Relaxed structures from a DFT study of interstitial N at the coincidence interface of tetragonal MoSi2(110) with β-Si3N4(0001)

They can include metastable forms and reference structures, such as a clean host or a free molecule. Learned potentials proposed many of the starting structures, and made any amorphous part.

A periodic cell (Mo18N33Si60), relaxed in r2SCAN with the first 23 atoms held:
111
Lattice="6.7653 3.9183 0 -6.7868 3.9183 0 -1.0811 -1.0037 25.6823" pbc="T T T"
Si 0.941 5.972 0.062
Si -1.413 4.756 0.24
Mo -3.772 3.502 0.374
Si 0.759 0.897 0.512
Mo 5.305 3.437 0.501
Si 3.086 4.744 0.546
Mo 0.748 3.453 0.586
N -0.237 2.461 22.421
N 4.633 2.502 22.407
N -4.623 2.764 22.398
Si 1.504 2.248 22.485
Si 3.913 4.116 22.478
Si 1.093 5.274 22.542
N 2.167 3.876 22.606
N -2.298 1.153 23.783
N 2.047 1.276 23.806
Si -4.085 3.576 23.821
Si -1.153 2.476 23.9
N -2.33 3.887 23.904
Si -1.728 5.633 23.895
N 0.05 5.395 23.954
Si -2.576 1.001 25.525
Si 1.743 1.267 25.553
Si -2.608 4.08 2.548
Si -0.347 0.154 2.634
Si -4.848 2.786 2.628
Si 4.184 2.755 2.639
Mo -2.592 1.483 2.709
Mo 1.929 1.461 2.704
Si -0.35 2.765 2.687
Si 1.929 4.076 2.682
Mo -0.339 5.386 2.678
Si 0.84 0.795 4.881
Si -1.439 2.1 4.921
Si 3.082 2.096 4.9
Mo -3.692 3.409 4.903
Mo 0.82 3.405 4.926
Mo 5.337 3.405 4.912
Si -1.432 4.717 4.864
Si 3.086 4.721 4.889
Si 0.807 6.014 4.884
Mo -2.54 1.438 7.144
Mo 1.995 1.417 7.134
Si 4.239 2.742 7.134
Si -2.54 4.041 7.147
Mo -0.28 5.353 7.119
Si -0.281 0.116 7.16
Si -4.788 2.737 7.158
Si -0.266 2.735 7.158
Si 1.97 4.041 7.171
Mo 0.869 3.361 9.325
Mo 5.396 3.363 9.331
Si 0.856 0.767 9.39
Si -1.37 2.058 9.409
Si 3.139 2.09 9.406
Mo -3.635 3.373 9.404
Si 3.115 4.637 9.443
Si -1.349 4.689 9.365
Si 0.882 5.978 9.429
Si -0.371 0.137 11.531
Mo 1.968 1.381 11.531
Si -2.22 4.09 11.521
Mo -2.57 1.342 11.569
N -3.732 3.297 11.635
Mo -0.163 5.321 11.567
Si 1.981 3.881 11.872
Si -0.332 2.609 12.169
Si 4.402 2.585 12.17
Si -5.237 2.968 12.419
Si 1.481 2.154 13.893
N -0.258 2.451 13.939
N 2.047 3.894 13.868
Si 3.828 4.275 13.923
N 4.445 2.637 13.958
Si 0.815 5.193 13.96
N -4.924 2.712 14.063
N -2.477 3.896 15.125
Si -1.362 2.523 15.268
Si -4.218 3.65 15.309
Si -1.829 5.541 15.266
N -2.431 1.128 15.377
N 1.908 1.355 15.365
N -0.096 5.251 15.414
Si 1.377 2.266 16.746
N -0.382 2.459 16.727
N 4.555 2.478 16.746
N 2.079 3.896 16.705
N -4.715 2.827 16.764
Si 3.842 4.101 16.757
Si 1.008 5.31 16.77
N -2.42 3.89 18.134
N -2.389 1.016 18.187
N 1.874 1.397 18.175
Si -1.364 2.462 18.161
Si -4.183 3.698 18.164
N 0.054 5.33 18.219
Si -1.708 5.514 18.161
Si 1.414 2.265 19.61
N -0.349 2.444 19.587
N 4.625 2.459 19.603
N -4.668 2.841 19.597
N 2.129 3.885 19.636
Si 3.893 4.074 19.617
Si 1.076 5.311 19.637
N -2.349 1.023 21.027
N 1.939 1.388 21.025
Si -1.309 2.455 21.037
Si -4.129 3.688 21.01
Si -1.655 5.505 21.026
N -2.367 3.882 21.07
N 0.101 5.311 21.084

A periodic cell (Mo18N33Si60), relaxed in r2SCAN with the first 23 atoms held:
111
Lattice="6.7653 3.9183 0 -6.7868 3.9183 0 -1.0811 -1.0037 25.6823" pbc="T T T"
Si 0.941 5.972 0.062
Si -1.413 4.756 0.24
Mo -3.772 3.502 0.374
Si 0.759 0.897 0.512
Mo 5.305 3.437 0.501
Si 3.086 4.744 0.546
Mo 0.748 3.453 0.586
N -0.237 2.461 22.421
N 4.633 2.502 22.407
N -4.623 2.764 22.398
Si 1.504 2.248 22.485
Si 3.913 4.116 22.478
Si 1.093 5.274 22.542
N 2.167 3.876 22.606
N -2.298 1.153 23.783
N 2.047 1.276 23.806
Si -4.085 3.576 23.821
Si -1.153 2.476 23.9
N -2.33 3.887 23.904
Si -1.728 5.633 23.895
N 0.05 5.395 23.954
Si -2.576 1.001 25.525
Si 1.743 1.267 25.553
Si -2.653 4.087 2.546
Si -0.394 0.165 2.632
Si -4.9 2.792 2.614
Si 4.132 2.763 2.624
Mo -2.645 1.489 2.71
Mo 1.879 1.464 2.703
Si -0.402 2.773 2.669
Si 1.882 4.086 2.682
Mo -0.392 5.39 2.672
Si 0.749 0.81 4.868
Si -1.526 2.114 4.907
Si 2.994 2.112 4.891
Mo -3.781 3.424 4.896
Mo 0.731 3.419 4.914
Mo 5.249 3.417 4.901
Si -1.522 4.731 4.85
Si 2.998 4.734 4.879
Si 0.718 6.026 4.868
Si -0.405 0.134 7.143
Mo -2.656 1.448 7.12
Mo 1.862 1.451 7.121
Si -4.916 2.756 7.109
Si -0.398 2.757 7.124
Si 4.12 2.759 7.111
Si -2.676 4.05 7.144
Mo -0.405 5.367 7.113
Si 1.845 4.059 7.165
Mo -3.792 3.385 9.332
Mo 0.717 3.415 9.346
Mo 5.224 3.411 9.316
Si 0.737 0.787 9.357
Si -1.533 2.09 9.417
Si 2.987 2.074 9.375
Si -1.532 4.701 9.356
Si 2.989 4.73 9.389
Si 0.684 6.021 9.383
Si -0.374 0.058 11.443
Si 1.988 3.843 11.448
Mo 1.844 1.403 11.537
Si -2.61 3.97 11.489
Mo -0.512 5.369 11.528
Mo -2.649 1.352 11.59
Si 4.131 2.533 11.981
Si -0.463 2.318 12.306
N 1.401 5.306 12.353
Si -4.731 3.121 12.456
N -1.908 6.455 13.745
Si 1.682 2.236 13.907
Si 4.19 4.179 13.883
N -0.071 2.606 13.979
N -4.509 2.786 14.121
Si 1.486 5.176 14.135
N 2.477 3.8 14.174
N -2.232 3.94 15.217
Si -1.508 5.54 15.198
N -2.121 1.081 15.349
Si -1.161 2.55 15.322
N 0.245 5.289 15.326
N 2.058 1.386 15.394
Si -3.971 3.748 15.404
Si 4.051 4.106 16.735
N -2.003 6.404 16.667
Si 1.556 2.303 16.786
N -0.2 2.514 16.778
N -4.515 2.855 16.801
N 2.281 3.924 16.812
Si 1.217 5.336 16.813
Si -1.575 5.531 18.135
N -2.236 1.028 18.18
N 2.011 1.415 18.212
Si -1.228 2.484 18.182
Si -4.044 3.72 18.217
N -2.286 3.91 18.162
N 0.183 5.355 18.199
Si 1.502 2.282 19.635
N -0.259 2.461 19.619
N 4.708 2.473 19.57
N -4.583 2.848 19.614
Si 3.977 4.091 19.602
N 2.212 3.901 19.659
Si 1.157 5.322 19.653
N -2.307 1.027 21.028
N 1.986 1.393 21.043
Si -1.275 2.461 21.037
Si -4.087 3.693 21.036
Si -1.624 5.518 21.019
N -2.33 3.891 21.073
N 0.133 5.321 21.067

A periodic cell (Mo18N33Si60), relaxed in r2SCAN with the first 23 atoms held:
111
Lattice="6.7653 3.9183 0 -6.7868 3.9183 0 -1.0811 -1.0037 25.6823" pbc="T T T"
Si 0.941 5.972 0.062
Si -1.413 4.756 0.24
Mo -3.772 3.502 0.374
Si 0.759 0.897 0.512
Mo 5.305 3.437 0.501
Si 3.086 4.744 0.546
Mo 0.748 3.453 0.586
N -0.237 2.461 22.421
N 4.633 2.502 22.407
N -4.623 2.764 22.398
Si 1.504 2.248 22.485
Si 3.913 4.116 22.478
Si 1.093 5.274 22.542
N 2.167 3.876 22.606
N -2.298 1.153 23.783
N 2.047 1.276 23.806
Si -4.085 3.576 23.821
Si -1.153 2.476 23.9
N -2.33 3.887 23.904
Si -1.728 5.633 23.895
N 0.05 5.395 23.954
Si -2.576 1.001 25.525
Si 1.743 1.267 25.553
Si -0.392 0.188 2.644
Si -4.894 2.817 2.636
Si 4.139 2.79 2.647
Si -2.651 4.11 2.559
Mo -2.641 1.513 2.726
Mo 1.883 1.488 2.72
Si -0.396 2.801 2.689
Si 1.882 4.11 2.692
Mo -0.386 5.415 2.698
Si 0.757 0.856 4.895
Si -1.52 2.161 4.936
Si 3.001 2.157 4.918
Mo -3.773 3.468 4.931
Mo 0.74 3.465 4.946
Mo 5.256 3.466 4.933
Si -1.512 4.778 4.888
Si 3.006 4.781 4.903
Si 0.724 6.072 4.903
Si -0.396 0.196 7.183
Mo -2.643 1.513 7.172
Mo 1.875 1.513 7.159
Si -4.908 2.821 7.156
Si -0.38 2.826 7.171
Si 4.135 2.83 7.152
Si -2.663 4.12 7.185
Si 1.853 4.129 7.202
Mo -0.402 5.44 7.164
Si 0.722 0.88 9.39
Si -1.525 2.16 9.433
Si 2.983 2.206 9.386
Mo -3.802 3.483 9.397
Mo 0.737 3.51 9.373
Mo 5.245 3.467 9.416
Si -1.478 4.784 9.43
Si 2.988 4.811 9.467
Si 0.719 6.084 9.509
Si -0.403 0.239 11.529
Mo 1.821 1.572 11.512
Si -2.83 4.31 11.465
Mo -2.655 1.52 11.639
Si 1.854 4.09 11.668
Si 4.101 2.775 11.848
Mo -0.418 5.471 11.77
Si -5.078 3.113 12.193
N -1.678 3.455 12.326
Si -0.326 2.461 12.463
N 4.768 2.572 13.714
Si 1.677 2.21 13.928
N -4.611 2.718 13.858
Si 4.053 4.21 13.875
Si 1.118 5.205 13.925
N 2.287 3.896 13.982
N -0.043 2.435 14.128
N -2.287 3.881 15.181
Si -1.623 5.519 15.174
N -2.243 1.069 15.347
Si -4.024 3.643 15.253
N 0.123 5.311 15.33
N 2.11 1.342 15.364
Si -1.21 2.496 15.354
N -4.566 2.807 16.702
N 2.21 3.869 16.725
Si 3.973 4.07 16.731
Si 1.151 5.296 16.748
N -2.084 6.375 16.662
Si 1.518 2.237 16.756
N -0.244 2.438 16.794
Si -4.079 3.673 18.145
N -2.319 3.87 18.134
Si -1.612 5.498 18.118
N -2.298 0.996 18.171
N 1.978 1.369 18.187
Si -1.268 2.441 18.187
N 0.152 5.326 18.174
Si 1.477 2.245 19.615
N -0.286 2.425 19.614
N 4.687 2.445 19.563
N -4.602 2.823 19.577
N 2.184 3.869 19.631
Si 3.947 4.06 19.599
Si 1.133 5.298 19.626
N -2.324 1.012 21.019
N 1.972 1.378 21.035
Si -1.286 2.446 21.038
Si -4.1 3.676 21.009
Si -1.632 5.504 21.016
N -2.341 3.876 21.064
N 0.128 5.311 21.062

A periodic cell (Mo18N33Si60), relaxed in r2SCAN with the first 23 atoms held:
111
Lattice="6.7653 3.9183 0 -6.7868 3.9183 0 -1.0811 -1.0037 25.6823" pbc="T T T"
Si 0.941 5.972 0.062
Si -1.413 4.756 0.24
Mo -3.772 3.502 0.374
Si 0.759 0.897 0.512
Mo 5.305 3.437 0.501
Si 3.086 4.744 0.546
Mo 0.748 3.453 0.586
N -0.237 2.461 22.421
N 4.633 2.502 22.407
N -4.623 2.764 22.398
Si 1.504 2.248 22.485
Si 3.913 4.116 22.478
Si 1.093 5.274 22.542
N 2.167 3.876 22.606
N -2.298 1.153 23.783
N 2.047 1.276 23.806
Si -4.085 3.576 23.821
Si -1.153 2.476 23.9
N -2.33 3.887 23.904
Si -1.728 5.633 23.895
N 0.05 5.395 23.954
Si -2.576 1.001 25.525
Si 1.743 1.267 25.553
Si -2.622 4.093 2.544
Si -0.363 0.167 2.632
Si -4.865 2.798 2.62
Si 4.168 2.768 2.636
Mo -2.609 1.496 2.705
Mo 1.915 1.471 2.699
Si -0.368 2.778 2.679
Si 1.913 4.089 2.678
Mo -0.355 5.398 2.673
Si 0.81 0.818 4.869
Si -1.464 2.123 4.908
Si 3.056 2.119 4.895
Mo -3.717 3.432 4.9
Mo 0.79 3.429 4.915
Mo 5.309 3.427 4.91
Si -1.462 4.74 4.854
Si 3.06 4.743 4.876
Si 0.776 6.036 4.873
Mo -2.566 1.453 7.128
Mo 1.939 1.452 7.11
Si -4.829 2.767 7.114
Si -0.31 2.769 7.146
Si 4.214 2.77 7.135
Si 1.924 4.061 7.14
Mo -0.325 5.387 7.123
Si -0.321 0.148 7.164
Si -2.58 4.069 7.152
Si 3.065 2.113 9.327
Mo -3.667 3.43 9.323
Mo 0.843 3.381 9.321
Si 3.034 4.771 9.348
Si 0.848 0.786 9.409
Si -1.414 2.094 9.415
Mo 5.324 3.376 9.413
Si -1.408 4.7 9.423
Si 0.829 6.016 9.361
Mo -2.568 1.271 11.51
Mo 2.032 1.399 11.515
N 3.587 3.04 11.463
Mo -0.126 5.289 11.539
Si -0.21 0.067 11.586
Si -2.569 3.821 11.594
Si 1.899 3.892 11.867
Si -0.446 2.612 12.186
Si -4.795 2.915 12.248
Si -2.153 6.017 12.492
N 2.077 3.881 13.789
Si 1.474 2.135 13.881
N -0.257 2.425 13.942
Si 3.862 4.267 13.925
Si 0.842 5.25 13.903
N -4.828 2.699 13.991
N 4.452 2.607 14.092
N -2.438 3.888 15.168
Si -1.341 2.502 15.281
Si -4.19 3.638 15.28
N -2.405 1.105 15.388
N 1.917 1.341 15.353
N -0.034 5.269 15.396
Si -1.774 5.512 15.362
Si 1.401 2.25 16.741
N -0.358 2.449 16.735
N -4.683 2.82 16.747
N 2.11 3.878 16.693
N 4.592 2.466 16.801
Si 3.87 4.085 16.77
Si 1.051 5.3 16.762
N -2.37 1.01 18.194
N 1.894 1.386 18.174
Si -1.342 2.452 18.168
Si -4.16 3.689 18.157
N -2.395 3.881 18.151
N 0.087 5.315 18.215
Si -1.675 5.5 18.198
Si 1.43 2.255 19.609
N -0.332 2.436 19.592
N 4.647 2.454 19.621
N -4.651 2.834 19.593
N 2.148 3.875 19.635
Si 3.91 4.067 19.622
Si 1.097 5.302 19.638
N -2.342 1.022 21.029
N 1.947 1.384 21.027
Si -1.301 2.451 21.037
Si -4.121 3.683 21.01
Si -1.645 5.499 21.039
N -2.359 3.878 21.075
N 0.111 5.305 21.081

A periodic cell (Mo18N33Si60), relaxed in r2SCAN with the first 23 atoms held:
111
Lattice="6.7653 3.9183 0 -6.7868 3.9183 0 -1.0811 -1.0037 25.6823" pbc="T T T"
Si 0.941 5.972 0.062
Si -1.413 4.756 0.24
Mo -3.772 3.502 0.374
Si 0.759 0.897 0.512
Mo 5.305 3.437 0.501
Si 3.086 4.744 0.546
Mo 0.748 3.453 0.586
N -0.237 2.461 22.421
N 4.633 2.502 22.407
N -4.623 2.764 22.398
Si 1.504 2.248 22.485
Si 3.913 4.116 22.478
Si 1.093 5.274 22.542
N 2.167 3.876 22.606
N -2.298 1.153 23.783
N 2.047 1.276 23.806
Si -4.085 3.576 23.821
Si -1.153 2.476 23.9
N -2.33 3.887 23.904
Si -1.728 5.633 23.895
N 0.05 5.395 23.954
Si -2.576 1.001 25.525
Si 1.743 1.267 25.553
Si -2.606 4.06 2.546
Si -0.345 0.132 2.632
Si 4.186 2.733 2.632
Si -4.847 2.765 2.624
Mo 1.93 1.438 2.702
Mo -2.592 1.463 2.706
Si -0.349 2.742 2.679
Si 1.931 4.054 2.68
Mo -0.339 5.365 2.675
Si 0.843 0.756 4.871
Si -1.433 2.062 4.91
Si 3.085 2.057 4.895
Mo -3.689 3.371 4.905
Mo 0.824 3.365 4.919
Mo 5.34 3.369 4.91
Si -1.432 4.678 4.856
Si 3.091 4.683 4.878
Si 0.808 5.976 4.877
Mo -2.53 1.383 7.131
Mo 1.998 1.365 7.132
Si -4.781 2.691 7.134
Si -0.266 2.684 7.149
Si 4.251 2.687 7.128
Si 1.965 3.983 7.14
Mo -0.29 5.294 7.108
Si -0.272 0.069 7.161
Si -2.545 3.978 7.159
Mo 0.87 3.337 9.318
Mo 5.428 3.305 9.335
Si 3.172 4.528 9.341
Si 0.857 5.892 9.324
Si 0.889 0.722 9.418
Si -1.37 2.011 9.416
Si 3.148 2.005 9.373
Mo -3.676 3.28 9.44
Si -1.377 4.625 9.407
N 2.08 5.843 11.445
Mo -2.578 1.33 11.509
Mo 2.005 1.47 11.525
Mo -0.176 5.31 11.529
Si -0.305 0.071 11.588
Si -2.444 4.028 11.596
Si 1.93 3.936 11.856
Si 4.432 2.497 12.216
Si -0.438 2.563 12.2
Si -4.734 3.292 12.498
N 2.051 4.006 13.788
Si 1.489 2.239 13.883
Si 3.857 4.324 13.902
Si 0.802 5.327 13.926
N -0.25 2.503 13.959
N 4.441 2.679 13.984
N -4.848 2.774 14.087
N -2.455 3.956 15.164
Si -1.353 2.571 15.283
Si -4.196 3.727 15.346
Si -1.81 5.598 15.287
N -2.417 1.172 15.37
N 1.923 1.434 15.361
N -0.07 5.348 15.405
N -0.373 2.51 16.74
N 2.088 3.952 16.691
Si 1.386 2.323 16.751
N 4.564 2.526 16.761
N -4.705 2.887 16.778
Si 3.852 4.149 16.753
Si 1.023 5.369 16.766
N -2.412 3.93 18.15
N -2.384 1.055 18.19
N 1.883 1.44 18.176
Si -1.358 2.5 18.172
Si -4.175 3.742 18.181
N 0.064 5.367 18.214
Si -1.698 5.553 18.167
Si 1.418 2.292 19.615
N -0.344 2.469 19.595
N 4.632 2.485 19.61
N -4.665 2.867 19.599
N 2.134 3.911 19.634
Si 3.898 4.1 19.616
Si 1.081 5.336 19.635
N -2.348 1.036 21.032
N 1.943 1.401 21.023
Si -1.309 2.466 21.042
Si -4.127 3.699 21.017
Si -1.652 5.516 21.026
N -2.366 3.894 21.075
N 0.104 5.322 21.081

A periodic cell (Mo18N33Si60), relaxed in r2SCAN with the first 23 atoms held:
111
Lattice="6.7653 3.9183 0 -6.7868 3.9183 0 -1.0811 -1.0037 25.6823" pbc="T T T"
Si 0.941 5.972 0.062
Si -1.413 4.756 0.24
Mo -3.772 3.502 0.374
Si 0.759 0.897 0.512
Mo 5.305 3.437 0.501
Si 3.086 4.744 0.546
Mo 0.748 3.453 0.586
N -0.237 2.461 22.421
N 4.633 2.502 22.407
N -4.623 2.764 22.398
Si 1.504 2.248 22.485
Si 3.913 4.116 22.478
Si 1.093 5.274 22.542
N 2.167 3.876 22.606
N -2.298 1.153 23.783
N 2.047 1.276 23.806
Si -4.085 3.576 23.821
Si -1.153 2.476 23.9
N -2.33 3.887 23.904
Si -1.728 5.633 23.895
N 0.05 5.395 23.954
Si -2.576 1.001 25.525
Si 1.743 1.267 25.553
Si -0.363 0.162 2.637
Si -4.867 2.792 2.627
Si 4.167 2.764 2.64
Si -2.623 4.087 2.551
Mo -2.611 1.49 2.714
Mo 1.912 1.466 2.708
Si -0.367 2.773 2.686
Si 1.912 4.084 2.686
Mo -0.356 5.392 2.684
Si 0.808 0.809 4.883
Si -1.467 2.116 4.923
Si 3.055 2.113 4.903
Mo -3.721 3.424 4.912
Mo 0.79 3.42 4.931
Mo 5.307 3.418 4.915
Si -1.462 4.731 4.871
Si 3.055 4.734 4.891
Si 0.776 6.028 4.89
Mo -2.571 1.44 7.142
Mo 1.943 1.453 7.131
Si -4.832 2.749 7.141
Si 4.199 2.761 7.15
Mo -0.322 5.373 7.139
Si -0.327 0.133 7.161
Si -0.306 2.763 7.171
Si -2.584 4.06 7.162
Si 1.927 4.058 7.188
Si 0.853 0.773 9.341
Mo -3.667 3.409 9.319
Si -1.444 2.104 9.392
Si 3.083 2.093 9.415
Mo 0.822 3.398 9.377
Mo 5.327 3.376 9.374
Si -1.403 4.704 9.431
Si 3.047 4.71 9.434
Si 0.809 5.997 9.442
Si -0.407 0.422 11.433
Mo 1.944 1.331 11.533
Mo -2.614 1.389 11.536
Si -2.52 3.978 11.551
Mo -0.277 5.385 11.692
Si 1.994 3.925 11.87
Si 4.193 2.557 11.958
N -5.974 3.343 12.072
Si -0.433 2.767 12.241
Si -4.368 2.855 12.499
N 4.694 2.579 13.755
Si 3.997 4.251 13.83
Si 1.542 2.133 13.892
N 2.192 3.822 13.864
N -0.18 2.485 13.971
Si 1.007 5.152 14.004
N -4.677 2.589 14.152
N -2.384 3.883 15.152
Si -1.708 5.517 15.195
N -2.3 1.056 15.335
Si -1.287 2.496 15.283
N 1.973 1.331 15.369
Si -4.12 3.633 15.36
N 0.02 5.254 15.4
Si 1.442 2.255 16.749
N -0.317 2.45 16.744
N 4.63 2.454 16.68
N 2.151 3.885 16.698
Si 3.92 4.077 16.721
N -4.643 2.819 16.803
Si 1.088 5.303 16.785
N -2.372 3.881 18.142
Si -1.661 5.504 18.132
N -2.338 0.999 18.164
N 1.928 1.397 18.187
Si -1.318 2.45 18.162
Si -4.133 3.698 18.193
N 0.1 5.325 18.21
Si 1.443 2.265 19.614
N -0.32 2.437 19.595
N 4.654 2.453 19.577
N -4.64 2.839 19.611
N 2.156 3.886 19.634
Si 3.921 4.07 19.6
Si 1.102 5.311 19.642
N -2.336 1.017 21.02
N 1.957 1.39 21.031
Si -1.298 2.451 21.034
Si -4.114 3.689 21.021
Si -1.646 5.507 21.018
N -2.354 3.882 21.072
N 0.111 5.311 21.078

A slab (Mo18N33Si60), relaxed in r2SCAN with the first 23 atoms held:
111
Lattice="6.7653 3.9183 0 -6.7868 3.9183 0 0 0 36.77" pbc="T T F"
N -0.237 2.461 15.292
N -4.623 2.764 15.269
Si 3.913 4.116 15.349
N -2.154 6.42 15.278
Si 1.504 2.248 15.356
Si 1.093 5.274 15.412
N 2.167 3.876 15.477
N 2.047 1.276 16.677
Si -4.085 3.576 16.692
N 4.467 5.071 16.654
Si -1.153 2.476 16.771
N -2.33 3.887 16.775
N 0.05 5.395 16.824
Si -1.728 5.633 16.766
Si 1.743 1.267 18.424
Si 4.189 4.919 18.395
Si -0.14 4.968 18.615
Si -2.494 3.752 18.793
Mo 1.912 6.416 18.927
Mo -0.333 2.449 19.139
Si 2.005 3.74 19.099
Si 6.443 3.812 19.066
Mo -2.563 6.351 19.054
N 2.17 3.866 6.498
N -0.301 2.463 6.699
N -4.592 2.794 6.7
N -2.16 6.348 6.703
Si 1.283 2.416 6.935
Si 3.869 3.822 6.936
Si 1.354 5.357 6.942
Si -1.312 2.446 8.045
Si -4.104 3.681 8.044
Si -1.638 5.479 8.048
N 1.977 1.416 8.137
N -2.352 3.868 8.073
N 4.381 4.925 8.137
N 0.143 5.255 8.146
N 2.169 3.866 9.543
Si 1.424 2.24 9.604
N -0.336 2.396 9.563
N -4.633 2.862 9.563
Si 3.951 4.033 9.604
Si 1.13 5.324 9.615
N -2.08 6.352 9.566
N 1.94 1.386 11.025
Si -1.308 2.441 11.001
Si -4.111 3.687 10.997
N -2.352 3.87 11.017
N 4.431 4.909 11.022
N 0.136 5.306 11.041
Si -1.632 5.486 11.004
N -0.31 2.424 12.444
N -4.625 2.834 12.44
N -2.109 6.363 12.444
Si 1.453 2.251 12.467
N 2.172 3.87 12.489
Si 3.937 4.058 12.466
Si 1.123 5.301 12.49
N 1.958 1.383 13.893
Si -1.289 2.447 13.892
Si -4.109 3.679 13.872
N -2.347 3.876 13.938
N 4.435 4.931 13.885
N 0.124 5.307 13.933
Si -1.637 5.502 13.889
Si -3.728 3.094 21.123
Si 5.297 3.089 21.207
Si -3.718 5.695 21.209
Si 0.799 5.722 21.2
Mo 0.807 0.472 21.291
Si -1.466 1.788 21.254
Si 0.805 3.095 21.255
Mo -1.461 4.4 21.273
Mo 3.048 4.416 21.296
Si 1.934 1.134 23.496
Mo -0.326 2.44 23.53
Mo 4.19 2.444 23.523
Si -2.577 3.756 23.453
Si 1.943 3.759 23.473
Si 6.459 3.753 23.468
Si -0.344 5.049 23.475
Si 4.18 5.054 23.509
Mo 1.926 6.364 23.515
Si -3.719 3.093 25.741
Si 0.806 5.715 25.743
Mo 0.811 0.485 25.77
Si -1.441 1.795 25.762
Si 3.075 1.796 25.752
Si 0.802 3.094 25.756
Si 5.317 3.092 25.755
Mo -1.456 4.404 25.765
Mo 3.062 4.402 25.772
Si 1.933 1.133 28.045
Mo -0.323 2.439 28.02
Mo 4.198 2.448 28.019
Si 6.472 3.749 28.032
Si -2.58 3.766 28.021
Si 1.942 3.754 28.05
Si -0.332 5.04 28.019
Si 4.168 5.056 28.031
Mo 1.927 6.362 28.002
Mo 0.782 0.47 30.201
Mo -1.456 4.403 30.176
Mo 3.093 4.417 30.202
Si -1.489 1.99 30.261
Si -3.767 3.119 30.274
Si 0.791 3.127 30.313
Si -3.703 5.678 30.312
Si 0.855 5.687 30.272
Si -1.423 6.815 30.262
N 5.321 4.403 31.104

A slab (Mo18N33Si60), relaxed in r2SCAN with the first 23 atoms held:
111
Lattice="6.7653 3.9183 0 -6.7868 3.9183 0 0 0 36.77" pbc="T T F"
N -0.237 2.461 15.292
N -4.623 2.764 15.269
Si 3.913 4.116 15.349
N -2.154 6.42 15.278
Si 1.504 2.248 15.356
Si 1.093 5.274 15.412
N 2.167 3.876 15.477
N 2.047 1.276 16.677
Si -4.085 3.576 16.692
N 4.467 5.071 16.654
Si -1.153 2.476 16.771
N -2.33 3.887 16.775
N 0.05 5.395 16.824
Si -1.728 5.633 16.766
Si 1.743 1.267 18.424
Si 4.189 4.919 18.395
Si -0.14 4.968 18.615
Si -2.494 3.752 18.793
Mo 1.912 6.416 18.927
Mo -0.333 2.449 19.139
Si 2.005 3.74 19.099
Si 6.443 3.812 19.066
Mo -2.563 6.351 19.054
N 2.17 3.866 6.499
N -0.301 2.463 6.7
N -4.592 2.794 6.7
N -2.16 6.348 6.704
Si 1.283 2.416 6.936
Si 3.869 3.821 6.936
Si 1.355 5.357 6.942
Si -1.312 2.446 8.046
Si -4.104 3.682 8.045
Si -1.638 5.479 8.049
N 1.977 1.416 8.138
N -2.352 3.868 8.073
N 4.381 4.925 8.138
N 0.143 5.255 8.146
N 2.169 3.866 9.544
Si 1.424 2.24 9.604
N -0.336 2.395 9.563
N -4.633 2.862 9.564
Si 3.951 4.033 9.605
Si 1.13 5.324 9.615
N -2.08 6.352 9.566
N 1.94 1.386 11.025
Si -1.308 2.441 11.002
Si -4.11 3.687 10.998
N -2.352 3.87 11.017
N 4.431 4.909 11.023
N 0.136 5.306 11.041
Si -1.631 5.486 11.004
N -0.31 2.424 12.444
N -4.625 2.834 12.441
N -2.108 6.363 12.444
Si 1.453 2.251 12.467
N 2.172 3.87 12.489
Si 3.937 4.058 12.466
Si 1.123 5.301 12.491
N 1.958 1.383 13.893
Si -1.289 2.448 13.892
Si -4.109 3.679 13.872
N -2.347 3.876 13.938
N 4.435 4.931 13.885
N 0.124 5.307 13.933
Si -1.637 5.502 13.889
Si -3.727 3.094 21.124
Si 3.069 1.777 21.211
Si 5.297 3.09 21.207
Si 0.8 5.722 21.2
Mo 0.808 0.474 21.289
Si -1.466 1.788 21.255
Si 0.806 3.095 21.255
Mo -1.46 4.401 21.27
Mo 3.049 4.416 21.294
Si 1.933 1.134 23.498
Mo -0.326 2.441 23.527
Mo 4.19 2.443 23.52
Si -2.578 3.756 23.452
Si 1.943 3.759 23.474
Si 6.46 3.754 23.469
Si -0.343 5.05 23.474
Si 4.178 5.054 23.51
Mo 1.926 6.365 23.511
Si -3.722 3.092 25.742
Si 0.808 5.715 25.745
Mo 0.811 0.486 25.767
Si -1.444 1.793 25.761
Si 3.073 1.795 25.757
Si 0.803 3.095 25.76
Si 5.318 3.093 25.755
Mo -1.456 4.403 25.755
Mo 3.061 4.401 25.769
Si 1.924 1.132 28.048
Mo 4.199 2.436 28.003
Mo -0.327 2.45 28.004
Si -2.564 3.761 28.005
Si -0.351 5.043 28.004
Si 4.175 5.044 28.049
Mo 1.925 6.362 28.017
Si 1.948 3.754 28.052
Si 6.461 3.761 28.05
Mo -5.96 4.378 30.213
Mo -1.458 4.402 30.203
Mo 3.045 4.426 30.214
Si -1.408 1.799 30.279
Si 3.096 1.822 30.279
Si -3.658 3.128 30.274
Si 0.774 3.063 30.282
Si 5.279 3.086 30.28
Si 0.743 5.677 30.271
N 1.925 6.361 31.388
